Relaxed point defects in Zn8Te2Se5S (P3m1)

Each is one defect in a periodic cell, named by the atoms that it adds and removes. Nearby atoms may have rearranged, and its site needn't be the most stable one. Unless it was free, the lattice is the bulk crystal's, which may come from another functional.

One S vacancy (S6Se35Te14Zn56, charge +2), relaxed in r2SCAN:
111
Lattice="-8.1184 -7.0307 0 -10.148 3.5154 0 -2.0296 3.5154 -26.6416" pbc="T T T"
Zn -14.205 -1.169 -26.622
Zn -10.155 -1.173 -26.627
Zn -16.234 2.326 -26.627
Zn -12.18 2.333 -26.621
Zn -8.126 2.334 -26.623
Zn -4.053 2.332 -26.622
Zn -10.154 5.852 -26.625
Te -14.198 -1.17 -23.993
Te -10.136 -1.174 -23.995
Te -16.228 2.342 -23.998
Te -12.168 2.341 -23.993
Te -8.117 2.341 -23.995
Te -4.047 2.347 -23.993
Te -10.153 5.863 -23.995
Zn -12.164 -2.335 -22.958
Zn -8.105 -2.336 -22.958
Zn -14.199 1.178 -22.963
Zn -10.139 1.172 -22.955
Zn -6.08 1.177 -22.974
Zn -12.17 4.686 -22.962
Zn -8.116 4.696 -22.979
Te -6.098 1.171 -20.355
Te -8.122 4.686 -20.36
Te -12.18 -2.346 -20.332
Te -8.128 -2.34 -20.334
Te -14.208 1.172 -20.347
Te -10.154 1.171 -20.331
Te -12.184 4.688 -20.348
Zn -18.272 -1.183 -19.339
Zn -14.219 -1.177 -19.336
Zn -10.156 -1.176 -19.303
Zn -6.092 -1.174 -19.335
Zn -12.186 2.348 -19.329
Zn -8.12 2.345 -19.336
Zn -4.072 2.328 -19.331
Se -18.27 -1.183 -16.871
Se -14.214 -1.162 -16.871
Se -6.077 -1.162 -16.866
Se -4.059 2.334 -16.862
Se -12.18 2.353 -16.862
Se -8.103 2.354 -16.871
Se -10.14 -1.17 -16.8
Zn -12.212 -2.355 -16.127
Zn -8.068 -2.364 -16.12
Zn -16.235 -2.332 -16.112
Zn -14.2 1.178 -16.108
Zn -10.136 1.229 -16.126
Zn -6.09 1.18 -16.095
Zn -12.174 4.697 -16.089
Se -12.225 -2.364 -13.591
Se -8.081 -2.358 -13.586
Se -16.245 -2.343 -13.62
Se -14.2 1.173 -13.608
Se -10.153 1.226 -13.589
Se -6.103 1.164 -13.6
Se -2.038 1.19 -13.593
Zn -10.156 -1.17 -13.523
Zn -18.269 -1.201 -12.82
Zn -14.25 -1.157 -12.822
Zn -6.058 -1.166 -12.824
Zn -4.081 2.308 -12.821
Zn -12.212 2.365 -12.826
Zn -8.098 2.359 -12.816
S -8.107 -4.757 -10.455
S -5.984 -1.217 -10.457
S -14.271 -1.149 -10.456
S -4.148 2.279 -10.454
S -12.192 2.446 -10.457
S -8.061 2.38 -10.453
Zn -16.235 -2.345 -9.746
Zn -6.106 1.074 -9.696
Zn -14.116 1.201 -9.698
Zn -2.1 1.231 -9.693
Zn -12.81 -2.693 -9.577
Zn -7.491 -2.717 -9.576
Zn -10.136 1.89 -9.584
Se -16.238 -2.353 -7.297
Se -12.198 -2.366 -7.306
Se -8.092 -2.358 -7.306
Se -14.191 1.162 -7.281
Se -10.15 1.202 -7.311
Se -6.098 1.15 -7.28
Se -2.038 1.182 -7.275
Zn -10.15 -1.171 -6.543
Zn -12.192 -4.719 -6.427
Zn -8.118 -4.713 -6.438
Zn -14.223 -1.18 -6.436
Zn -6.067 -1.185 -6.428
Zn -12.192 2.349 -6.433
Zn -8.104 2.339 -6.432
Se -10.143 -1.175 -4.11
Se -12.172 -4.699 -4.013
Se -8.116 -4.699 -4.025
Se -14.211 -1.18 -4.021
Se -6.081 -1.181 -4.013
Se -12.181 2.34 -4.019
Se -8.111 2.342 -4.018
Zn -10.135 -5.862 -3.193
Zn -4.053 -2.354 -3.189
Zn -16.237 -2.343 -3.19
Zn -12.163 -2.338 -3.235
Zn -8.122 -2.347 -3.232
Zn -10.146 1.17 -3.232
Zn -6.085 1.169 -3.193
Se -10.148 -5.863 -0.767
Se -16.241 -2.345 -0.765
Se -12.171 -2.342 -0.797
Se -8.123 -2.343 -0.798
Se -4.059 -2.348 -0.762
Se -10.147 1.16 -0.796
Se -6.087 1.171 -0.765

One S vacancy (S6Se35Te14Zn56, charge -2), loosely relaxed in r2SCAN:
111
Lattice="-8.1184 -7.0307 0 -10.148 3.5154 0 -2.0296 3.5154 -26.6416" pbc="T T T"
Te -14.193 -1.161 -24.008
Te -10.14 -1.162 -24.016
Te -8.107 2.35 -24.003
Te -16.223 2.355 -24.008
Te -12.171 2.359 -23.997
Te -4.051 2.356 -24.007
Te -10.139 5.873 -24.003
Zn -12.161 -2.328 -22.94
Zn -8.109 -2.317 -22.944
Zn -14.198 1.187 -22.931
Zn -10.136 1.183 -22.94
Zn -6.074 1.183 -22.936
Zn -12.169 4.711 -22.932
Zn -8.103 4.701 -22.941
Te -12.169 -2.317 -20.331
Te -8.129 -2.315 -20.338
Te -14.223 1.191 -20.325
Te -10.148 1.184 -20.331
Te -6.076 1.187 -20.328
Te -12.176 4.718 -20.322
Te -8.114 4.715 -20.33
Zn -12.185 2.359 -19.271
Zn -8.113 2.355 -19.27
Zn -14.194 -1.157 -19.238
Zn -10.149 -1.16 -19.21
Zn -6.113 -1.16 -19.241
Zn -18.264 -1.139 -19.245
Zn -4.064 2.375 -19.233
Se -12.18 2.379 -16.857
Se -8.093 2.384 -16.856
Se -6.106 -1.157 -16.825
Se -18.25 -1.127 -16.824
Se -14.158 -1.143 -16.818
Se -10.129 -1.119 -16.804
Se -4.048 2.401 -16.816
Zn -16.205 -2.298 -16.022
Zn -14.21 1.214 -16.004
Zn -6.067 1.198 -16.012
Zn -12.167 4.72 -16.016
Zn -12.115 -2.284 -15.866
Zn -8.137 -2.302 -15.869
Zn -10.131 1.268 -15.948
Se -16.199 -2.328 -13.598
Se -14.204 1.173 -13.576
Se -10.155 1.167 -13.572
Se -6.099 1.152 -13.591
Se -2.041 1.217 -13.595
Se -8.208 -2.301 -13.455
Se -12.052 -2.282 -13.438
Zn -14.135 -1.218 -12.794
Zn -6.133 -1.237 -12.77
Zn -18.236 -1.141 -12.813
Zn -8.17 2.339 -12.818
Zn -12.137 2.366 -12.829
Zn -4.108 2.394 -12.815
Zn -10.147 -1.109 -11.082
S -18.201 -1.408 -10.471
S -4.101 2.197 -10.455
S -12.3 2.395 -10.485
S -8.047 2.352 -10.474
S -6.201 -1.273 -10.426
S -14.098 -1.197 -10.434
Zn -10.227 1.101 -10.164
Zn -8.514 -2.659 -9.914
Zn -6.14 1.05 -9.864
Zn -12.068 -2.567 -9.84
Zn -16.096 -2.413 -9.845
Zn -2.034 1.112 -9.838
Zn -14.258 1.179 -9.849
Se -12.154 -2.356 -7.359
Se -8.148 -2.361 -7.385
Se -10.151 1.166 -7.448
Se -16.226 -2.35 -7.336
Se -14.211 1.162 -7.337
Se -6.103 1.157 -7.342
Se -2.032 1.158 -7.328
Zn -12.189 -4.709 -6.58
Zn -8.121 -4.687 -6.589
Zn -14.2 -1.19 -6.589
Zn -6.116 -1.2 -6.605
Zn -10.134 -1.138 -6.601
Zn -12.14 2.3 -6.6
Zn -8.163 2.314 -6.606
Se -12.176 -4.689 -4.084
Se -8.113 -4.691 -4.087
Se -14.199 -1.174 -4.085
Se -10.143 -1.167 -4.097
Se -6.095 -1.177 -4.094
Se -12.177 2.342 -4.094
Se -8.121 2.334 -4.096
Zn -10.141 -5.857 -3.313
Zn -16.228 -2.349 -3.315
Zn -12.164 -2.336 -3.315
Zn -8.119 -2.342 -3.308
Zn -4.056 -2.336 -3.314
Zn -10.15 1.181 -3.309
Zn -6.09 1.175 -3.314
Se -10.15 -5.859 -0.823
Se -16.234 -2.34 -0.826
Se -12.173 -2.338 -0.826
Se -8.121 -2.337 -0.819
Se -4.059 -2.342 -0.824
Se -10.147 1.175 -0.82
Se -6.089 1.175 -0.824
Zn -12.179 -4.684 -0.017
Zn -8.123 -4.691 -0.022
Zn -14.202 -1.177 -0.015
Zn -10.155 -1.17 -0.003
Zn -6.089 -1.173 -0.009
Zn -2.03 -1.178 -0.012
Zn -8.12 2.345 -0.011

One S vacancy (S6Se35Te14Zn56, charge +1, atomic moments summing to 0.4 μB), relaxed in r2SCAN:
111
Lattice="-8.1184 -7.0307 0 -10.148 3.5154 0 -2.0296 3.5154 -26.6416" pbc="T T T"
Zn -14.203 -1.17 -26.626
Zn -10.152 -1.176 -26.634
Zn -16.227 2.336 -26.632
Zn -12.176 2.334 -26.623
Zn -8.12 2.339 -26.628
Zn -4.054 2.336 -26.628
Zn -10.146 5.854 -26.628
Te -14.196 -1.171 -23.991
Te -10.136 -1.173 -23.996
Te -16.223 2.344 -23.996
Te -12.166 2.342 -23.991
Te -8.113 2.344 -23.992
Te -4.046 2.342 -23.991
Te -10.146 5.859 -23.993
Zn -12.163 -2.336 -22.951
Zn -8.101 -2.335 -22.953
Zn -14.196 1.179 -22.95
Zn -6.079 1.176 -22.952
Zn -8.111 4.697 -22.955
Zn -10.137 1.173 -22.948
Zn -12.166 4.688 -22.949
Te -12.18 -2.343 -20.329
Te -8.126 -2.343 -20.331
Te -14.203 1.173 -20.332
Te -10.153 1.167 -20.329
Te -6.091 1.174 -20.33
Te -12.181 4.68 -20.33
Te -8.116 4.679 -20.337
Zn -18.265 -1.186 -19.309
Zn -14.215 -1.177 -19.299
Zn -10.155 -1.178 -19.282
Zn -6.092 -1.182 -19.301
Zn -12.178 2.336 -19.286
Zn -8.13 2.335 -19.292
Zn -4.061 2.337 -19.294
Se -18.255 -1.18 -16.86
Se -6.074 -1.173 -16.851
Se -14.195 -1.178 -16.844
Se -10.137 -1.18 -16.823
Se -12.168 2.341 -16.834
Se -8.118 2.344 -16.841
Se -4.056 2.348 -16.841
Zn -8.091 -2.352 -16.084
Zn -16.225 -2.335 -16.073
Zn -12.169 -2.341 -16.053
Zn -14.198 1.169 -16.075
Zn -10.14 1.174 -16.063
Zn -6.085 1.177 -16.08
Zn -12.166 4.698 -16.083
Se -16.236 -2.353 -13.603
Se -8.049 -2.386 -13.603
Se -14.189 1.164 -13.598
Se -10.133 1.157 -13.552
Se -6.088 1.165 -13.609
Se -2.03 1.165 -13.608
Se -12.165 -2.356 -13.549
Zn -10.079 -1.227 -13.026
Zn -18.271 -1.216 -12.786
Zn -14.224 -1.179 -12.813
Zn -6.056 -1.165 -12.793
Zn -12.179 2.342 -12.809
Zn -8.097 2.341 -12.808
Zn -4.063 2.304 -12.814
S -8.128 -4.752 -10.456
S -14.258 -1.155 -10.458
S -6.034 -1.2 -10.459
S -4.121 2.278 -10.457
S -12.204 2.407 -10.452
S -8.045 2.387 -10.453
Zn -8.067 -2.395 -9.863
Zn -16.256 -2.308 -9.771
Zn -6.101 1.067 -9.737
Zn -14.192 1.192 -9.722
Zn -2.048 1.221 -9.743
Zn -12.695 -2.651 -9.628
Zn -10.123 1.808 -9.625
Se -8.112 -2.357 -7.377
Se -12.191 -2.36 -7.309
Se -16.242 -2.343 -7.314
Se -14.199 1.164 -7.287
Se -10.15 1.187 -7.311
Se -6.101 1.158 -7.298
Se -2.038 1.181 -7.303
Zn -12.192 -4.716 -6.477
Zn -8.123 -4.687 -6.5
Zn -14.224 -1.18 -6.48
Zn -10.114 -1.208 -6.544
Zn -6.106 -1.197 -6.501
Zn -12.189 2.357 -6.476
Zn -8.11 2.351 -6.475
Se -8.109 -4.687 -4.056
Se -10.145 -1.173 -4.097
Se -6.088 -1.18 -4.053
Se -12.171 -4.688 -4.04
Se -14.205 -1.176 -4.042
Se -12.174 2.342 -4.04
Se -8.115 2.345 -4.039
Zn -10.132 -5.851 -3.242
Zn -16.23 -2.335 -3.228
Zn -12.167 -2.334 -3.249
Zn -8.119 -2.343 -3.248
Zn -4.056 -2.345 -3.234
Zn -10.142 1.17 -3.245
Zn -6.082 1.173 -3.24
Se -10.146 -5.86 -0.792
Se -16.232 -2.342 -0.781
Se -12.168 -2.342 -0.799
Se -8.119 -2.341 -0.797
Se -4.057 -2.343 -0.785
Se -10.143 1.165 -0.794
Se -6.082 1.173 -0.79

One S vacancy (S6Se35Te14Zn56, charge -1, atomic moments summing to 0.5 μB), relaxed in r2SCAN:
111
Lattice="-8.1184 -7.0307 0 -10.148 3.5154 0 -2.0296 3.5154 -26.6416" pbc="T T T"
Zn -12.187 2.336 -26.635
Te -14.191 -1.163 -24.007
Te -10.136 -1.165 -24.011
Te -16.218 2.349 -24.005
Te -8.102 2.348 -23.998
Te -12.165 2.351 -23.992
Te -4.045 2.352 -24.001
Te -10.137 5.864 -23.996
Zn -8.101 -2.325 -22.952
Zn -12.16 -2.33 -22.947
Zn -14.193 1.182 -22.931
Zn -10.131 1.182 -22.946
Zn -6.069 1.18 -22.937
Zn -12.166 4.702 -22.933
Zn -8.098 4.699 -22.943
Te -12.16 -2.328 -20.332
Te -8.107 -2.321 -20.337
Te -14.198 1.175 -20.318
Te -10.134 1.179 -20.331
Te -6.066 1.183 -20.32
Te -12.167 4.699 -20.315
Te -8.099 4.706 -20.323
Zn -6.082 -1.17 -19.261
Zn -18.253 -1.149 -19.262
Zn -12.165 2.345 -19.264
Zn -8.107 2.349 -19.267
Zn -14.18 -1.173 -19.24
Zn -10.137 -1.169 -19.24
Zn -4.045 2.365 -19.24
Se -14.142 -1.171 -16.806
Se -6.06 -1.158 -16.829
Se -18.24 -1.139 -16.826
Se -10.112 -1.146 -16.812
Se -12.142 2.356 -16.832
Se -8.093 2.355 -16.835
Se -4.021 2.395 -16.807
Zn -16.203 -2.317 -16.042
Zn -14.171 1.186 -16.022
Zn -6.045 1.201 -16.029
Zn -12.149 4.703 -16.016
Zn -12.098 -2.296 -15.865
Zn -8.091 -2.304 -15.94
Zn -10.114 1.194 -15.948
Se -16.21 -2.324 -13.601
Se -14.159 1.166 -13.582
Se -6.063 1.185 -13.594
Se -2.026 1.201 -13.577
Se -8.138 -2.276 -13.505
Se -10.112 1.122 -13.516
Se -12.013 -2.245 -13.413
Zn -14.14 -1.22 -12.818
Zn -6.052 -1.197 -12.808
Zn -18.245 -1.134 -12.809
Zn -12.121 2.352 -12.801
Zn -8.124 2.356 -12.811
Zn -4.075 2.424 -12.817
Zn -9.799 -0.983 -11.695
S -8.136 -4.759 -10.471
S -14.304 -1.163 -10.454
S -6.056 -1.192 -10.461
S -8.069 2.348 -10.466
S -12.215 2.381 -10.46
S -4.12 2.283 -10.449
Zn -10.149 1.019 -10.061
Zn -8.274 -2.295 -10.048
Zn -16.314 -2.39 -9.823
Zn -6.125 1.099 -9.836
Zn -14.191 1.227 -9.792
Zn -2.016 1.151 -9.809
Zn -12.749 -2.652 -9.653
Se -8.16 -2.352 -7.454
Se -10.174 1.134 -7.459
Se -16.285 -2.362 -7.33
Se -12.216 -2.365 -7.319
Se -6.126 1.147 -7.342
Se -2.067 1.149 -7.327
Se -14.236 1.152 -7.319
Zn -8.168 -4.667 -6.583
Zn -10.118 -1.16 -6.596
Zn -6.155 -1.213 -6.58
Zn -12.169 2.293 -6.583
Zn -8.186 2.301 -6.584
Zn -12.221 -4.734 -6.535
Zn -14.266 -1.193 -6.535
Se -12.193 -4.712 -4.066
Se -8.132 -4.692 -4.093
Se -14.225 -1.183 -4.065
Se -10.164 -1.188 -4.111
Se -6.11 -1.194 -4.091
Se -12.18 2.323 -4.097
Se -8.142 2.322 -4.095
Zn -10.147 -5.875 -3.297
Zn -16.256 -2.36 -3.293
Zn -12.184 -2.353 -3.3
Zn -8.135 -2.349 -3.285
Zn -4.065 -2.341 -3.294
Zn -10.161 1.156 -3.288
Zn -6.113 1.153 -3.294
Se -10.155 -5.867 -0.818
Se -16.242 -2.35 -0.814
Se -12.176 -2.347 -0.821
Se -8.125 -2.344 -0.81
Se -4.066 -2.347 -0.816
Se -10.152 1.165 -0.811
Se -6.094 1.166 -0.818
Zn -12.185 -4.694 -0.012
Zn -8.129 -4.698 -0.012
Zn -14.205 -1.185 -0.01
Zn -6.093 -1.177 -0.001
Zn -2.037 -1.185 -0.004
Zn -8.12 2.333 -0.001

One Se vacancy (S7Se34Te14Zn56, charge +2), loosely relaxed in r2SCAN:
111
Lattice="-8.1184 -7.0307 0 -10.148 3.5154 0 -2.0296 3.5154 -26.6416" pbc="T T T"
Zn -14.206 -1.111 -26.551
Zn -16.277 2.321 -26.559
Zn -4.07 2.349 -26.631
Zn -10.104 5.812 -26.559
Zn -10.154 -1.814 -26.424
Zn -7.559 2.644 -26.417
Zn -12.722 2.669 -26.414
Te -14.191 -1.169 -23.955
Te -10.135 -1.2 -23.957
Te -16.238 2.346 -23.957
Te -4.047 2.344 -23.997
Te -10.131 5.85 -23.962
Te -12.195 2.364 -23.949
Te -8.085 2.355 -23.948
Zn -12.178 -2.361 -22.874
Zn -8.093 -2.356 -22.874
Zn -14.221 1.169 -22.864
Zn -10.139 1.175 -22.946
Zn -6.051 1.17 -22.871
Zn -12.169 4.723 -22.88
Zn -8.096 4.711 -22.873
Te -12.188 -2.358 -20.292
Te -8.112 -2.349 -20.292
Te -14.218 1.165 -20.284
Te -10.156 1.171 -20.35
Te -6.081 1.17 -20.288
Te -12.185 4.695 -20.299
Te -8.125 4.692 -20.292
Zn -10.155 -1.181 -19.263
Zn -12.18 2.344 -19.26
Zn -8.128 2.333 -19.257
Zn -18.278 -1.177 -19.24
Zn -14.214 -1.183 -19.231
Zn -6.097 -1.177 -19.229
Zn -4.059 2.333 -19.217
Se -18.27 -1.169 -16.82
Se -14.209 -1.177 -16.812
Se -10.142 -1.168 -16.835
Se -6.087 -1.174 -16.811
Se -12.173 2.341 -16.834
Se -8.117 2.342 -16.83
Se -4.056 2.343 -16.802
Zn -16.245 -2.337 -16.024
Zn -12.169 -2.33 -16.025
Zn -8.115 -2.34 -16.018
Zn -14.199 1.171 -16.027
Zn -10.145 1.179 -16.031
Zn -6.088 1.174 -16.016
Zn -12.167 4.687 -16.018
Se -16.241 -2.339 -13.577
Se -12.177 -2.339 -13.577
Se -8.124 -2.342 -13.567
Se -14.205 1.172 -13.577
Se -10.146 1.17 -13.58
Se -6.093 1.173 -13.57
Se -2.028 1.174 -13.572
Zn -18.269 -1.176 -12.781
Zn -14.21 -1.178 -12.796
Zn -10.155 -1.175 -12.779
Zn -6.091 -1.179 -12.79
Zn -12.174 2.337 -12.8
Zn -8.124 2.348 -12.796
Zn -4.063 2.344 -12.797
S -12.173 2.34 -10.452
S -8.117 2.344 -10.451
S -4.056 2.345 -10.45
S -8.119 -4.684 -10.431
S -14.208 -1.173 -10.449
S -10.142 -1.171 -10.43
S -6.091 -1.172 -10.439
Zn -16.233 -2.342 -9.833
Zn -12.18 -2.341 -9.831
Zn -8.111 -2.34 -9.816
Zn -14.198 1.176 -9.834
Zn -10.142 1.186 -9.827
Zn -6.083 1.185 -9.837
Zn -2.031 1.166 -9.83
Se -16.23 -2.345 -7.34
Se -12.19 -2.346 -7.342
Se -8.121 -2.345 -7.28
Se -14.203 1.172 -7.344
Se -10.145 1.181 -7.339
Se -6.093 1.184 -7.345
Se -2.042 1.171 -7.339
Zn -12.187 -4.69 -6.578
Zn -8.122 -4.737 -6.584
Zn -14.213 -1.171 -6.575
Zn -10.191 -1.156 -6.591
Zn -6.06 -1.15 -6.591
Zn -12.178 2.339 -6.584
Zn -8.121 2.343 -6.575
Se -12.177 -4.69 -4.08
Se -8.119 -4.733 -4.062
Se -14.206 -1.172 -4.077
Se -10.186 -1.151 -4.068
Se -6.051 -1.157 -4.072
Se -12.172 2.34 -4.089
Se -8.109 2.336 -4.078
Zn -8.117 -2.34 -4.001
Zn -10.173 -5.872 -3.314
Zn -16.207 -2.354 -3.311
Zn -12.195 -2.358 -3.312
Zn -4.028 -2.354 -3.317
Zn -10.14 1.203 -3.314
Zn -6.085 1.192 -3.314
Se -10.206 -5.852 -0.826
Se -16.205 -2.397 -0.822
Se -4.031 -2.39 -0.832
Se -12.226 -2.334 -0.824
Se -10.134 1.223 -0.825
Se -6.052 1.203 -0.824

One Se vacancy (S7Se34Te14Zn56, charge -2), relaxed in r2SCAN:
111
Lattice="-8.1184 -7.0307 0 -10.148 3.5154 0 -2.0296 3.5154 -26.6416" pbc="T T T"
Zn -9.85 -1.036 -26.605
Te -12.042 2.234 -24.284
Te -8.125 2.252 -24.16
Te -14.153 -1.247 -24.018
Te -16.158 2.264 -24.036
Te -4.028 2.271 -24.011
Te -10.121 5.807 -24.045
Te -10.091 -1.273 -23.902
Zn -6.12 1.125 -23.065
Zn -14.041 1.151 -23.1
Zn -12.126 4.515 -23.117
Zn -8.096 4.584 -23.084
Zn -12.14 -2.424 -22.953
Zn -18.176 1.099 -22.958
Zn -10.102 1.142 -22.983
Te -14.168 1.141 -20.41
Te -6.089 1.125 -20.388
Te -12.17 4.631 -20.419
Te -8.099 4.635 -20.398
Te -12.171 -2.389 -20.31
Te -8.083 -2.398 -20.316
Te -10.137 1.143 -20.335
Zn -18.262 -1.255 -19.346
Zn -14.215 -1.191 -19.343
Zn -10.129 -1.213 -19.323
Zn -6.046 -1.217 -19.337
Zn -12.173 2.31 -19.311
Zn -8.095 2.302 -19.316
Zn -4.052 2.271 -19.344
Se -18.27 -1.191 -16.868
Se -14.215 -1.176 -16.866
Se -10.151 -1.182 -16.85
Se -6.082 -1.18 -16.862
Se -8.113 2.333 -16.85
Se -4.054 2.318 -16.866
Se -12.176 2.335 -16.849
Zn -12.185 -2.357 -16.076
Zn -8.115 -2.351 -16.076
Zn -16.241 -2.343 -16.062
Zn -14.204 1.168 -16.06
Zn -10.145 1.171 -16.062
Zn -6.083 1.169 -16.055
Zn -12.171 4.683 -16.048
Se -16.26 -2.332 -13.587
Se -12.204 -2.331 -13.591
Se -8.134 -2.327 -13.599
Se -14.227 1.186 -13.586
Se -10.171 1.19 -13.581
Se -6.105 1.18 -13.583
Se -2.045 1.192 -13.579
Zn -18.286 -1.151 -12.754
Zn -10.167 -1.165 -12.762
Zn -6.112 -1.168 -12.754
Zn -12.208 2.358 -12.75
Zn -8.136 2.352 -12.751
Zn -14.238 -1.157 -12.75
Zn -4.083 2.351 -12.748
S -8.15 -4.654 -10.421
S -14.248 -1.133 -10.412
S -10.171 -1.138 -10.427
S -6.127 -1.137 -10.421
S -12.215 2.379 -10.414
S -8.144 2.387 -10.417
S -4.086 2.368 -10.413
Zn -16.28 -2.295 -9.7
Zn -12.209 -2.305 -9.739
Zn -8.142 -2.311 -9.713
Zn -14.252 1.222 -9.708
Zn -10.178 1.221 -9.738
Zn -6.119 1.208 -9.713
Zn -2.048 1.208 -9.701
Se -16.297 -2.268 -7.252
Se -12.237 -2.302 -7.307
Se -8.179 -2.289 -7.278
Se -14.27 1.247 -7.265
Se -6.123 1.21 -7.27
Se -2.037 1.245 -7.256
Se -10.194 1.26 -7.306
Zn -14.247 -1.113 -6.453
Zn -10.221 -1.091 -6.507
Zn -8.148 2.401 -6.451
Zn -12.209 -4.651 -6.448
Zn -6.183 -1.138 -6.378
Zn -12.23 2.41 -6.443
Zn -8.158 -4.594 -6.308
Se -10.219 -1.057 -4.112
Se -12.173 -4.631 -4.027
Se -14.242 -1.103 -4.029
Se -8.127 2.406 -4.031
Se -12.238 2.45 -4.014
Se -8.118 -4.469 -3.877
Se -6.189 -1.125 -3.949
Zn -12.189 -2.263 -3.257
Zn -10.092 -5.745 -3.172
Zn -16.283 -2.273 -3.199
Zn -4.115 -2.267 -3.179
Zn -6.071 1.242 -3.152
Zn -10.201 1.263 -3.249
Zn -8.24 -1.909 -2.609
Se -16.064 -2.458 -0.783
Se -11.993 -2.352 -0.826
Se -4.126 -2.335 -0.755
Se -5.977 1.012 -0.764
Se -10.133 1.245 -0.815
Se -9.98 -5.753 -0.723
Zn -9.651 -1.251 -0.691
Zn -12.152 -4.716 -0.075
Zn -6.729 -2.392 -0.098
Zn -14.046 -1.185 -0.103
Zn -7.956 2.232 -0.109
Zn -2.04 -1.109 -0.043

One Se vacancy (S7Se34Te14Zn56, charge +1, atomic moments summing to 0.5 μB), relaxed in r2SCAN:
111
Lattice="-8.1184 -7.0307 0 -10.148 3.5154 0 -2.0296 3.5154 -26.6416" pbc="T T T"
Zn -14.238 -1.169 -26.566
Zn -16.236 2.315 -26.567
Zn -4.046 2.344 -26.634
Zn -10.13 5.863 -26.568
Zn -10.161 -1.93 -26.394
Zn -12.761 2.68 -26.411
Zn -7.479 2.7 -26.4
Te -10.131 -1.176 -23.96
Te -8.096 2.339 -23.954
Te -4.049 2.351 -23.99
Te -10.124 5.854 -23.954
Te -14.191 -1.158 -23.949
Te -16.246 2.347 -23.949
Te -12.18 2.361 -23.947
Zn -12.168 -2.346 -22.892
Zn -8.104 -2.35 -22.881
Zn -14.214 1.181 -22.881
Zn -10.139 1.175 -22.927
Zn -6.053 1.175 -22.885
Zn -12.169 4.727 -22.894
Zn -8.092 4.697 -22.888
Te -12.187 -2.354 -20.294
Te -8.119 -2.347 -20.286
Te -14.214 1.17 -20.286
Te -10.156 1.176 -20.313
Te -6.088 1.167 -20.289
Te -12.182 4.693 -20.297
Te -8.126 4.684 -20.29
Zn -10.158 -1.176 -19.258
Zn -12.18 2.345 -19.252
Zn -18.276 -1.18 -19.238
Zn -14.215 -1.181 -19.236
Zn -6.096 -1.179 -19.233
Zn -8.128 2.33 -19.249
Zn -4.062 2.333 -19.224
Se -18.269 -1.171 -16.811
Se -14.208 -1.175 -16.81
Se -10.143 -1.17 -16.825
Se -6.086 -1.173 -16.808
Se -12.177 2.344 -16.821
Se -8.114 2.344 -16.818
Se -4.055 2.345 -16.801
Zn -16.243 -2.337 -16.02
Zn -12.169 -2.33 -16.023
Zn -8.115 -2.34 -16.018
Zn -14.2 1.171 -16.023
Zn -10.145 1.18 -16.034
Zn -6.087 1.175 -16.015
Zn -12.169 4.687 -16.014
Se -16.24 -2.339 -13.575
Se -12.176 -2.34 -13.576
Se -8.123 -2.341 -13.569
Se -14.207 1.171 -13.575
Se -10.145 1.17 -13.584
Se -6.093 1.171 -13.57
Se -2.028 1.173 -13.569
Zn -18.269 -1.175 -12.778
Zn -14.208 -1.18 -12.791
Zn -10.155 -1.174 -12.777
Zn -6.091 -1.179 -12.784
Zn -12.174 2.334 -12.797
Zn -8.124 2.347 -12.792
Zn -4.064 2.342 -12.793
S -14.209 -1.174 -10.453
S -12.174 2.341 -10.458
S -8.117 2.345 -10.457
S -4.056 2.344 -10.456
S -8.121 -4.685 -10.439
S -10.144 -1.17 -10.438
S -6.091 -1.173 -10.443
Zn -16.236 -2.341 -9.832
Zn -12.179 -2.341 -9.829
Zn -8.114 -2.341 -9.813
Zn -14.199 1.176 -9.832
Zn -10.143 1.186 -9.825
Zn -6.084 1.183 -9.836
Zn -2.032 1.166 -9.827
Se -16.233 -2.34 -7.352
Se -12.187 -2.342 -7.353
Se -14.206 1.177 -7.356
Se -6.096 1.182 -7.357
Se -8.122 -2.341 -7.3
Se -10.144 1.177 -7.349
Se -2.039 1.174 -7.349
Zn -12.19 -4.689 -6.578
Zn -8.122 -4.729 -6.576
Zn -14.213 -1.168 -6.575
Zn -10.189 -1.158 -6.575
Zn -6.063 -1.151 -6.582
Zn -12.177 2.342 -6.583
Zn -8.122 2.348 -6.574
Se -12.18 -4.688 -4.1
Se -8.12 -4.737 -4.068
Se -14.204 -1.171 -4.094
Se -10.186 -1.154 -4.069
Se -6.047 -1.152 -4.076
Se -12.172 2.337 -4.106
Se -8.116 2.339 -4.094
Zn -8.113 -2.341 -4.003
Zn -10.183 -5.877 -3.304
Zn -16.202 -2.354 -3.303
Zn -12.2 -2.361 -3.299
Zn -4.023 -2.357 -3.305
Zn -10.143 1.206 -3.308
Zn -6.088 1.202 -3.308
Se -10.22 -5.865 -0.827
Se -12.207 -2.385 -0.817
Se -4.012 -2.392 -0.826
Se -16.19 -2.346 -0.823
Se -10.12 1.215 -0.827
Se -6.117 1.206 -0.829
